Relaxed structures from a DFT study of interstitial H near the interface of pseudomorphic Ge on Si(001)

They can include metastable forms and reference structures, such as a clean host or a free molecule. Learned potentials proposed many of the starting structures, and made any amorphous part.

A periodic cell (Ge120HSi120, net moment 1 μB), relaxed in HSE06:
241
Lattice="12.174 0 0 0 12.174 0 0 0 33.8162" pbc="T T T"
Ge 7.914 0.612 0.696
Ge 11.567 1.829 0.696
Ge 3.044 3.046 0.696
Ge 6.696 4.264 0.696
Ge 10.348 5.482 0.695
Ge 1.825 6.7 0.696
Ge 5.477 7.917 0.696
Ge 9.129 9.133 0.696
Ge 0.609 10.351 0.696
Ge 4.261 11.568 0.696
Ge -0.001 0.003 2.161
Ge 3.652 1.22 2.161
Ge 7.304 2.438 2.16
Ge 10.956 3.655 2.16
Ge 2.433 4.873 2.159
Ge 6.085 6.09 2.16
Ge 9.737 7.307 2.16
Ge 1.215 8.525 2.161
Ge 4.867 9.742 2.161
Ge 8.52 10.959 2.16
Ge 1.825 0.611 3.621
Ge 5.478 1.829 3.62
Ge 9.13 3.047 3.619
Ge 0.608 4.264 3.62
Ge 4.258 5.482 3.619
Ge 7.91 6.698 3.62
Ge 11.562 7.916 3.62
Ge 3.041 9.133 3.621
Ge 6.693 10.351 3.62
Ge 10.347 11.567 3.619
Ge 6.084 0.002 5.082
Ge 9.737 1.219 5.079
Ge 1.216 2.437 5.082
Ge 4.866 3.655 5.079
Ge 8.519 4.872 5.08
Ge 12.17 6.089 5.08
Ge 3.647 7.306 5.082
Ge 7.3 8.524 5.08
Ge 10.952 9.741 5.082
Ge 2.431 10.958 5.083
Ge 7.911 0.612 6.542
Ge 11.562 1.826 6.543
Ge 3.041 3.046 6.545
Ge 6.69 4.265 6.542
Ge 10.344 5.48 6.543
Ge 1.821 6.698 6.545
Ge 5.474 7.917 6.544
Ge 9.126 9.132 6.543
Ge 0.605 10.349 6.545
Ge 4.258 11.568 6.546
Ge 12.17 0.002 8.007
Ge 3.648 1.22 8.006
Ge 7.297 2.438 8.001
Ge 10.951 3.651 8.002
Ge 2.43 4.872 8.005
Ge 6.082 6.091 8.004
Ge 9.733 7.304 8.004
Ge 1.21 8.523 8.008
Ge 4.864 9.741 8.007
Ge 8.517 10.959 8.003
Ge 1.821 0.612 9.473
Ge 5.474 1.829 9.471
Ge 9.119 3.048 9.467
Ge 0.601 4.258 9.467
Ge 4.255 5.485 9.469
Ge 7.91 6.694 9.469
Ge 11.557 7.914 9.47
Ge 3.037 9.133 9.471
Ge 6.692 10.351 9.47
Ge 10.341 11.565 9.471
Ge 6.079 0.001 10.931
Ge 9.727 1.221 10.924
Ge 1.211 2.438 10.933
Ge 4.864 3.659 10.925
Ge 8.51 4.866 10.936
Ge 12.162 6.082 10.925
Ge 3.644 7.307 10.933
Ge 7.305 8.521 10.925
Ge 10.945 9.74 10.934
Ge 2.431 10.959 10.933
Ge 7.903 0.61 12.404
Ge 11.547 1.831 12.393
Ge 3.04 3.056 12.394
Ge 6.683 4.255 12.405
Ge 10.339 5.477 12.397
Ge 1.812 6.69 12.389
Ge 5.482 7.91 12.388
Ge 9.118 9.135 12.406
Ge 0.601 10.35 12.397
Ge 4.256 11.567 12.404
Ge 12.15 0.004 13.847
Ge 3.663 1.238 13.849
Ge 1.204 8.514 13.846
Ge 4.892 9.736 13.848
Ge 7.287 2.426 13.871
Ge 10.946 3.652 13.862
Ge 2.427 4.875 13.862
Ge 6.082 6.089 13.857
Ge 9.736 7.304 13.857
Ge 8.504 10.963 13.869
Ge 1.816 0.633 15.285
Ge 9.116 3.042 15.33
Ge 0.602 4.259 15.328
Ge 4.257 5.487 15.324
Ge 7.911 6.697 15.32
Ge 11.557 7.919 15.325
Ge 3.052 9.113 15.283
Ge 10.334 11.562 15.333
Ge 5.475 1.784 15.364
Ge 6.669 10.385 15.363
Ge 2.396 10.947 16.686
Ge 9.702 1.209 16.791
Ge 1.207 2.43 16.791
Ge 4.869 3.654 16.775
Ge 8.515 4.874 16.792
Ge 12.17 6.091 16.787
Ge 3.649 7.313 16.791
Ge 7.301 8.525 16.776
Ge 10.95 9.739 16.799
Ge 5.933 12.125 16.887
Si 7.855 0.587 18.19
Si 11.543 1.825 18.195
Si 3.041 3.073 18.188
Si 6.691 4.252 18.198
Si 10.346 5.483 18.195
Si 1.819 6.708 18.195
Si 5.495 7.896 18.188
Si 9.119 9.129 18.192
Si 0.623 10.361 18.171
Si 3.925 11.456 18.453
H 2.653 11.034 19.335
Si 0.024 0.011 19.537
Si 7.317 2.431 19.546
Si 10.961 3.66 19.547
Si 2.434 4.888 19.548
Si 6.094 6.078 19.55
Si 9.745 7.312 19.547
Si 1.236 8.543 19.537
Si 8.536 10.963 19.544
Si 3.66 1.307 19.59
Si 4.929 9.679 19.591
Si 1.835 0.642 20.912
Si 5.503 1.853 20.923
Si 9.139 3.048 20.904
Si 0.612 4.268 20.908
Si 4.264 5.484 20.911
Si 7.92 6.698 20.906
Si 11.58 7.926 20.895
Si 3.067 9.119 20.913
Si 6.734 10.345 20.922
Si 10.367 11.575 20.894
Si 2.451 10.967 22.244
Si 6.091 0.003 22.261
Si 9.747 1.22 22.259
Si 1.206 2.446 22.278
Si 4.875 3.666 22.276
Si 8.525 4.872 22.264
Si 0.004 6.098 22.259
Si 3.647 7.299 22.279
Si 7.32 8.518 22.276
Si 10.967 9.748 22.256
Si 7.918 0.613 23.614
Si 11.559 1.837 23.63
Si 3.042 3.051 23.623
Si 6.701 4.273 23.628
Si 10.353 5.485 23.617
Si 1.826 6.69 23.63
Si 5.482 7.913 23.622
Si 9.146 9.133 23.623
Si 0.624 10.356 23.608
Si 4.263 11.569 23.618
Si 0.005 0.004 24.971
Si 3.656 1.223 24.974
Si 7.309 2.439 24.975
Si 10.954 3.661 24.982
Si 2.436 4.869 24.986
Si 6.095 6.096 24.985
Si 9.749 7.308 24.979
Si 1.222 8.528 24.971
Si 4.875 9.744 24.973
Si 8.528 10.962 24.973
Si 1.829 0.613 26.329
Si 5.481 1.831 26.33
Si 9.13 3.051 26.336
Si 0.609 4.262 26.338
Si 4.265 5.484 26.335
Si 7.921 6.703 26.337
Si 11.574 7.918 26.333
Si 3.048 9.135 26.329
Si 6.701 10.353 26.329
Si 10.354 11.569 26.329
Si 6.09 0.004 27.686
Si 9.743 1.221 27.686
Si 1.219 2.435 27.69
Si 4.873 3.656 27.689
Si 8.523 4.876 27.693
Si 0.004 6.092 27.69
Si 3.655 7.31 27.689
Si 7.309 8.529 27.689
Si 10.96 9.744 27.688
Si 2.438 10.96 27.686
Si 7.916 0.613 29.042
Si 11.567 1.828 29.045
Si 3.046 3.047 29.043
Si 6.697 4.266 29.046
Si 10.351 5.483 29.046
Si 1.83 6.7 29.045
Si 5.481 7.919 29.044
Si 9.134 9.136 29.045
Si 0.612 10.352 29.043
Si 4.264 11.569 29.042
Si 0.002 0.002 30.401
Si 3.654 1.22 30.399
Si 7.307 2.438 30.4
Si 10.959 3.656 30.4
Si 2.437 4.873 30.4
Si 6.088 6.092 30.401
Si 9.74 7.309 30.401
Si 1.219 8.526 30.4
Si 4.871 9.744 30.4
Si 8.524 10.962 30.4
Si 1.828 0.612 31.756
Si 5.48 1.829 31.756
Si 9.132 3.047 31.757
Si 0.611 4.264 31.757
Si 4.262 5.482 31.757
Si 7.914 6.7 31.757
Si 11.566 7.917 31.757
Si 3.045 9.135 31.756
Si 6.697 10.352 31.757
Si 10.349 11.569 31.758
Si 6.088 0.004 33.109
Si 9.74 1.221 33.109
Si 1.219 2.438 33.108
Si 4.871 3.655 33.108
Si 8.522 4.873 33.108
Si 0 6.09 33.108
Si 3.652 7.308 33.108
Si 7.304 8.525 33.108
Si 10.956 9.742 33.109
Si 2.435 10.96 33.108

A periodic cell (Ge240Si240), relaxed in HSE06:
480
Lattice="12.174 12.174 0 -12.174 12.174 0 0 0 33.8162" pbc="T T T"
Ge -0.609 1.827 0.701
Ge 3.043 3.044 0.701
Ge -1.827 5.479 0.701
Ge 1.825 6.696 0.701
Ge -6.696 7.913 0.701
Ge 5.478 7.913 0.701
Ge -3.044 9.131 0.701
Ge 9.13 9.131 0.701
Ge 0.608 10.348 0.701
Ge -7.914 11.566 0.701
Ge 4.26 11.566 0.701
Ge -4.262 12.783 0.701
Ge 7.912 12.783 0.701
Ge -0.609 14.001 0.701
Ge 3.043 15.218 0.701
Ge -5.479 16.435 0.702
Ge 6.695 16.435 0.702
Ge -1.827 17.653 0.701
Ge 1.825 18.87 0.701
Ge 0.608 22.522 0.701
Ge 0 0.001 2.167
Ge -1.218 3.653 2.166
Ge 2.434 4.87 2.166
Ge -6.087 6.087 2.167
Ge 6.087 6.087 2.167
Ge -2.435 7.305 2.167
Ge 1.217 8.523 2.167
Ge -7.305 9.74 2.166
Ge 4.869 9.74 2.166
Ge -3.653 10.957 2.166
Ge 8.521 10.957 2.166
Ge 0 12.175 2.167
Ge -8.522 13.392 2.166
Ge 3.652 13.392 2.166
Ge -4.87 14.609 2.167
Ge 7.304 14.609 2.167
Ge -1.218 15.827 2.166
Ge 2.434 17.044 2.166
Ge -2.435 19.479 2.167
Ge 1.217 20.696 2.167
Ge -3.044 3.044 3.627
Ge 0.608 4.261 3.627
Ge 4.26 5.479 3.627
Ge -4.261 6.696 3.627
Ge -0.609 7.914 3.627
Ge -9.131 9.131 3.627
Ge 3.043 9.131 3.627
Ge -5.479 10.348 3.627
Ge 6.695 10.348 3.627
Ge -1.827 11.566 3.627
Ge 10.347 11.566 3.627
Ge -10.348 12.783 3.627
Ge 1.826 12.783 3.627
Ge -6.696 14.001 3.627
Ge 5.478 14.001 3.627
Ge -3.044 15.218 3.627
Ge 0.608 16.435 3.627
Ge 4.26 17.653 3.627
Ge -4.261 18.87 3.627
Ge -0.609 20.088 3.627
Ge 1.217 2.436 5.089
Ge -3.653 4.87 5.089
Ge -0.001 6.087 5.089
Ge 3.652 7.305 5.089
Ge -4.87 8.522 5.089
Ge 7.304 8.522 5.089
Ge -1.218 9.74 5.089
Ge -9.74 10.957 5.089
Ge 2.434 10.957 5.089
Ge -6.088 12.175 5.089
Ge 6.086 12.175 5.089
Ge -2.435 13.392 5.089
Ge 9.739 13.392 5.089
Ge 1.217 14.609 5.089
Ge -7.305 15.827 5.089
Ge 4.869 15.827 5.089
Ge -3.653 17.044 5.089
Ge -0.001 18.261 5.089
Ge 3.652 19.479 5.089
Ge -1.218 21.914 5.089
Ge -0.609 1.827 6.551
Ge 3.043 3.045 6.551
Ge -1.827 5.479 6.551
Ge 1.825 6.697 6.551
Ge -6.696 7.914 6.551
Ge 5.478 7.914 6.551
Ge -3.044 9.132 6.551
Ge 9.13 9.132 6.551
Ge 0.608 10.349 6.551
Ge -7.914 11.566 6.551
Ge 4.26 11.566 6.551
Ge -4.262 12.784 6.551
Ge 7.912 12.784 6.551
Ge -0.609 14.001 6.551
Ge 3.043 15.219 6.551
Ge -5.479 16.436 6.551
Ge 6.695 16.436 6.551
Ge -1.827 17.653 6.551
Ge 1.825 18.871 6.551
Ge 0.608 22.523 6.551
Ge -0.001 0.001 8.013
Ge -1.218 3.653 8.013
Ge 2.434 4.871 8.013
Ge -6.088 6.088 8.013
Ge 6.086 6.088 8.013
Ge -2.436 7.305 8.013
Ge 1.217 8.523 8.013
Ge -7.305 9.74 8.013
Ge 4.869 9.74 8.013
Ge -3.653 10.958 8.013
Ge 8.521 10.958 8.013
Ge -0.001 12.175 8.013
Ge -8.523 13.392 8.013
Ge 3.651 13.392 8.013
Ge -4.87 14.61 8.013
Ge 7.304 14.61 8.013
Ge -1.218 15.827 8.013
Ge 2.434 17.045 8.013
Ge -2.436 19.479 8.013
Ge 1.217 20.697 8.013
Ge -3.044 3.044 9.476
Ge 0.608 4.262 9.476
Ge 4.26 5.479 9.476
Ge -4.262 6.696 9.476
Ge -0.609 7.914 9.476
Ge -9.131 9.131 9.475
Ge 3.043 9.131 9.475
Ge -5.479 10.349 9.476
Ge 6.695 10.349 9.476
Ge -1.827 11.566 9.475
Ge 10.347 11.566 9.475
Ge -10.349 12.784 9.476
Ge 1.825 12.784 9.476
Ge -6.697 14.001 9.476
Ge 5.477 14.001 9.476
Ge -3.044 15.218 9.476
Ge 0.608 16.436 9.476
Ge 4.26 17.653 9.476
Ge -4.262 18.87 9.476
Ge -0.609 20.088 9.476
Ge 1.217 2.436 10.938
Ge -3.653 4.87 10.938
Ge -0.001 6.088 10.938
Ge 3.651 7.305 10.938
Ge -4.87 8.523 10.938
Ge 7.303 8.523 10.938
Ge -1.218 9.74 10.938
Ge -9.74 10.957 10.938
Ge 2.434 10.957 10.938
Ge -6.088 12.175 10.938
Ge 6.086 12.175 10.938
Ge -2.436 13.392 10.938
Ge 9.738 13.392 10.938
Ge 1.217 14.61 10.938
Ge -7.305 15.827 10.938
Ge 4.869 15.827 10.938
Ge -3.653 17.044 10.938
Ge -0.001 18.262 10.938
Ge 3.651 19.479 10.938
Ge -1.218 21.914 10.938
Ge -0.61 1.827 12.4
Ge 3.043 3.044 12.4
Ge -1.827 5.479 12.4
Ge 1.825 6.696 12.4
Ge -6.696 7.914 12.4
Ge 5.478 7.914 12.4
Ge -3.044 9.131 12.4
Ge 9.13 9.131 12.4
Ge 0.608 10.349 12.4
Ge -7.914 11.566 12.4
Ge 4.26 11.566 12.4
Ge -4.262 12.783 12.4
Ge 7.912 12.783 12.4
Ge -0.61 14.001 12.4
Ge 3.043 15.218 12.4
Ge -5.479 16.436 12.4
Ge 6.695 16.436 12.4
Ge -1.827 17.653 12.4
Ge 1.825 18.87 12.4
Ge 0.608 22.523 12.4
Ge -0.001 0.001 13.861
Ge -1.219 3.653 13.862
Ge 2.434 4.87 13.862
Ge -6.088 6.088 13.862
Ge 6.086 6.088 13.862
Ge -2.436 7.305 13.862
Ge 1.216 8.522 13.862
Ge -7.305 9.74 13.862
Ge 4.868 9.74 13.862
Ge -3.653 10.957 13.862
Ge 8.52 10.957 13.862
Ge -0.001 12.175 13.861
Ge -8.523 13.392 13.862
Ge 3.651 13.392 13.862
Ge -4.871 14.609 13.861
Ge 7.303 14.609 13.861
Ge -1.219 15.827 13.862
Ge 2.434 17.044 13.862
Ge -2.436 19.479 13.862
Ge 1.216 20.696 13.862
Ge -3.045 3.044 15.322
Ge 0.608 4.261 15.322
Ge 4.26 5.479 15.322
Ge -4.262 6.696 15.322
Ge -0.61 7.914 15.322
Ge -9.132 9.131 15.322
Ge 3.042 9.131 15.322
Ge -5.479 10.349 15.322
Ge 6.694 10.349 15.322
Ge -1.827 11.566 15.322
Ge 10.347 11.566 15.322
Ge -10.349 12.783 15.322
Ge 1.825 12.783 15.322
Ge -6.697 14.001 15.322
Ge 5.477 14.001 15.322
Ge -3.045 15.218 15.322
Ge 0.608 16.435 15.322
Ge 4.26 17.653 15.322
Ge -4.262 18.87 15.322
Ge -0.61 20.088 15.322
Ge 1.216 2.436 16.788
Ge -3.653 4.87 16.788
Ge -0.001 6.087 16.787
Ge 3.651 7.305 16.788
Ge -4.871 8.522 16.787
Ge 7.303 8.522 16.787
Ge -1.219 9.74 16.787
Ge -9.74 10.957 16.787
Ge 2.434 10.957 16.787
Ge -6.088 12.175 16.787
Ge 6.086 12.175 16.787
Ge -2.436 13.392 16.787
Ge 9.738 13.392 16.787
Ge 1.216 14.609 16.788
Ge -7.306 15.827 16.787
Ge 4.868 15.827 16.787
Ge -3.653 17.044 16.788
Ge -0.001 18.261 16.787
Ge 3.651 19.479 16.788
Ge -1.219 21.914 16.787
Si -0.61 1.826 18.192
Si 3.042 3.044 18.192
Si -1.827 5.478 18.192
Si 1.825 6.696 18.192
Si -6.697 7.913 18.192
Si 5.477 7.913 18.192
Si -3.045 9.131 18.192
Si 9.129 9.131 18.192
Si 0.608 10.348 18.192
Si -7.914 11.565 18.192
Si 4.26 11.565 18.192
Si -4.262 12.783 18.192
Si 7.912 12.783 18.192
Si -0.61 14 18.192
Si 3.043 15.218 18.192
Si -5.479 16.435 18.192
Si 6.695 16.435 18.192
Si -1.827 17.652 18.192
Si 1.825 18.87 18.192
Si 0.608 22.522 18.192
Si -0.001 0 19.545
Si -1.218 3.652 19.545
Si 2.434 4.87 19.545
Si -6.088 6.087 19.545
Si 6.086 6.087 19.545
Si -2.436 7.305 19.545
Si 1.216 8.522 19.545
Si -7.305 9.739 19.545
Si 4.869 9.739 19.545
Si -3.653 10.957 19.545
Si 8.521 10.957 19.545
Si -0.001 12.174 19.545
Si -8.523 13.391 19.545
Si 3.651 13.391 19.545
Si -4.871 14.609 19.545
Si 7.303 14.609 19.545
Si -1.218 15.826 19.545
Si 2.434 17.044 19.545
Si -2.436 19.479 19.545
Si 1.216 20.696 19.545
Si -3.045 3.044 20.903
Si 0.608 4.261 20.903
Si 4.26 5.478 20.903
Si -4.262 6.696 20.903
Si -0.61 7.913 20.903
Si -9.132 9.131 20.903
Si 3.042 9.131 20.903
Si -5.479 10.348 20.903
Si 6.695 10.348 20.903
Si -1.827 11.565 20.903
Si 10.347 11.565 20.903
Si -10.349 12.783 20.903
Si 1.825 12.783 20.903
Si -6.697 14 20.903
Si 5.477 14 20.903
Si -3.045 15.218 20.903
Si 0.608 16.435 20.903
Si 4.26 17.652 20.903
Si -4.262 18.87 20.903
Si -0.61 20.087 20.903
Si 1.216 2.435 22.26
Si -3.653 4.87 22.26
Si -0.001 6.087 22.26
Si 3.651 7.304 22.26
Si -4.871 8.522 22.26
Si 7.303 8.522 22.26
Si -1.219 9.739 22.26
Si -9.74 10.957 22.26
Si 2.434 10.957 22.26
Si -6.088 12.174 22.26
Si 6.086 12.174 22.26
Si -2.436 13.392 22.26
Si 9.738 13.392 22.26
Si 1.216 14.609 22.26
Si -7.305 15.826 22.26
Si 4.869 15.826 22.26
Si -3.653 17.044 22.26
Si -0.001 18.261 22.26
Si 3.651 19.478 22.26
Si -1.219 21.913 22.26
Si -0.61 1.826 23.617
Si 3.042 3.043 23.617
Si -1.827 5.478 23.617
Si 1.825 6.696 23.617
Si -6.697 7.913 23.617
Si 5.477 7.913 23.617
Si -3.045 9.13 23.617
Si 9.129 9.13 23.617
Si 0.608 10.348 23.617
Si -7.914 11.565 23.617
Si 4.26 11.565 23.617
Si -4.262 12.783 23.617
Si 7.912 12.783 23.617
Si -0.61 14 23.617
Si 3.043 15.217 23.617
Si -5.479 16.435 23.617
Si 6.695 16.435 23.617
Si -1.827 17.652 23.617
Si 1.825 18.87 23.617
Si 0.608 22.522 23.617
Si -0.001 0 24.974
Si -1.218 3.652 24.974
Si 2.434 4.87 24.974
Si -6.088 6.087 24.974
Si 6.086 6.087 24.974
Si -2.435 7.304 24.974
Si 1.217 8.522 24.974
Si -7.305 9.739 24.974
Si 4.869 9.739 24.974
Si -3.653 10.957 24.974
Si 8.521 10.957 24.974
Si -0.001 12.174 24.974
Si -8.523 13.391 24.974
Si 3.651 13.391 24.974
Si -4.87 14.609 24.974
Si 7.304 14.609 24.974
Si -1.218 15.826 24.974
Si 2.434 17.044 24.974
Si -2.435 19.478 24.974
Si 1.217 20.696 24.974
Si -3.044 3.043 26.331
Si 0.608 4.261 26.331
Si 4.26 5.478 26.331
Si -4.262 6.696 26.331
Si -0.609 7.913 26.331
Si -9.131 9.13 26.331
Si 3.043 9.13 26.331
Si -5.479 10.348 26.331
Si 6.695 10.348 26.331
Si -1.827 11.565 26.331
Si 10.347 11.565 26.331
Si -10.349 12.783 26.331
Si 1.825 12.783 26.331
Si -6.696 14 26.331
Si 5.478 14 26.331
Si -3.044 15.217 26.331
Si 0.608 16.435 26.331
Si 4.26 17.652 26.331
Si -4.262 18.87 26.331
Si -0.609 20.087 26.331
Si 1.217 2.435 27.688
Si -3.653 4.87 27.688
Si -0.001 6.087 27.688
Si 3.652 7.304 27.688
Si -4.87 8.522 27.688
Si 7.304 8.522 27.688
Si -1.218 9.739 27.688
Si -9.74 10.957 27.688
Si 2.434 10.957 27.688
Si -6.088 12.174 27.688
Si 6.086 12.174 27.688
Si -2.435 13.391 27.688
Si 9.739 13.391 27.688
Si 1.217 14.609 27.688
Si -7.305 15.826 27.688
Si 4.869 15.826 27.688
Si -3.653 17.044 27.688
Si -0.001 18.261 27.688
Si 3.652 19.478 27.688
Si -1.218 21.913 27.688
Si -0.61 1.826 29.045
Si 3.043 3.044 29.045
Si -1.827 5.478 29.045
Si 1.825 6.696 29.045
Si -6.696 7.913 29.045
Si 5.478 7.913 29.045
Si -3.044 9.13 29.045
Si 9.13 9.13 29.045
Si 0.608 10.348 29.045
Si -7.914 11.565 29.045
Si 4.26 11.565 29.045
Si -4.262 12.783 29.045
Si 7.912 12.783 29.045
Si -0.61 14 29.045
Si 3.043 15.217 29.045
Si -5.479 16.435 29.045
Si 6.695 16.435 29.045
Si -1.827 17.652 29.045
Si 1.825 18.87 29.045
Si 0.608 22.522 29.045
Si -0.001 0 30.402
Si -1.218 3.652 30.402
Si 2.434 4.87 30.402
Si -6.087 6.087 30.402
Si 6.087 6.087 30.402
Si -2.435 7.305 30.402
Si 1.217 8.522 30.402
Si -7.305 9.739 30.402
Si 4.869 9.739 30.402
Si -3.653 10.957 30.402
Si 8.521 10.957 30.402
Si -0.001 12.174 30.402
Si -8.522 13.392 30.402
Si 3.652 13.392 30.402
Si -4.87 14.609 30.402
Si 7.304 14.609 30.402
Si -1.218 15.826 30.402
Si 2.434 17.044 30.402
Si -2.435 19.479 30.402
Si 1.217 20.696 30.402
Si -3.044 3.044 31.76
Si 0.608 4.261 31.76
Si 4.26 5.479 31.76
Si -4.261 6.696 31.76
Si -0.609 7.913 31.76
Si -9.131 9.131 31.76
Si 3.043 9.131 31.76
Si -5.479 10.348 31.76
Si 6.695 10.348 31.76
Si -1.827 11.565 31.76
Si 10.347 11.565 31.76
Si -10.348 12.783 31.76
Si 1.826 12.783 31.76
Si -6.696 14 31.76
Si 5.478 14 31.76
Si -3.044 15.218 31.76
Si 0.608 16.435 31.76
Si 4.26 17.653 31.76
Si -4.261 18.87 31.76
Si -0.609 20.087 31.76
Si 1.217 2.435 33.113
Si -3.653 4.87 33.113
Si 0 6.087 33.113
Si 3.652 7.305 33.113
Si -4.87 8.522 33.113
Si 7.304 8.522 33.113
Si -1.218 9.739 33.113
Si -9.74 10.957 33.113
Si 2.434 10.957 33.113
Si -6.088 12.174 33.113
Si 6.086 12.174 33.113
Si -2.435 13.392 33.113
Si 9.739 13.392 33.113
Si 1.217 14.609 33.113
Si -7.305 15.826 33.113
Si 4.869 15.826 33.113
Si -3.653 17.044 33.113
Si 0 18.261 33.113
Si 3.652 19.479 33.113
Si -1.218 21.913 33.113
